Tetragonal CuY3N2S2 from first principles

This crystal was derived from CuIn3P2S2 (P-4m2; itself a constructed crystal) by replacing P by N, then replacing In by Y.

We optimised the atoms and lattice with plane-wave r2SCAN in our DFT code, keeping the symmetry. We then ran the hybrid HSE06 (VASP) on the result. For comparison we relaxed it with PBEsol (our DFT code).

Computing times, on virtual CPUs of a shared AMD EPYC server
Method | k-points | One run
r2SCAN (our DFT code) | 6×6×2 | 37 s on 1 CPU
PBEsol (our DFT code) | 6×6×2 | 22 s on 1 CPU
LAK (VASP) | 6×6×2 | not given
mTASK (VASP) | 6×6×2 | not given
HSE06 (VASP) | 4×4×1 | not given
One run is the wall time to compute the 8-atom cell from scratch, at fixed geometry with those k-points, plus any analysis of its bands, orbitals and charges, which differs between methods.

The formation energy's elemental references include the S8 molecule.

The crystal is tetragonal (P-4m2). Its primitive cell in extended XYZ format, in Å:
8
Lattice="3.9938 0 0 0 3.9938 0 0 0 10.2257" pbc="T T T"
N 0 1.997 3.988
N 1.997 0 6.238
S 0 1.997 9.033
S 1.997 0 1.193
Cu 0 0 0
Y 0 0 5.113
Y 1.997 1.997 2.833
Y 1.997 1.997 7.393

Property | r2SCAN | HSE06 | PBEsol
Band gap (eV) | 0.93 | 1.72 | 0.64
Formation energy (eV/atom) | −1.520 | n/a | −1.354
Volume per atom (Å³) | 20.39 | n/a | 19.84
Bulk modulus (GPa) | n/a | n/a | 87
Harmonic-mean electron mass (m_e) | 1.860 | n/a | 1.976

In r2SCAN the gap is indirect; the valence edge is mainly Cu d and S p; the conduction edge is mainly Y d. LAK in the program VASP disagrees on the harmonic-mean electron mass, giving 2.516 m_e. r2SCAN in the program VASP has no result, as it relaxes the crystal to another structure. Rev-vdW-DF2 in the program VASP has no result, as it relaxes the crystal to another structure.

At 0 K, r2SCAN finds no imaginary vibration at the zone centre, though the machine-learned potential MACE-MPA-0 finds almost no stiffness against one strain.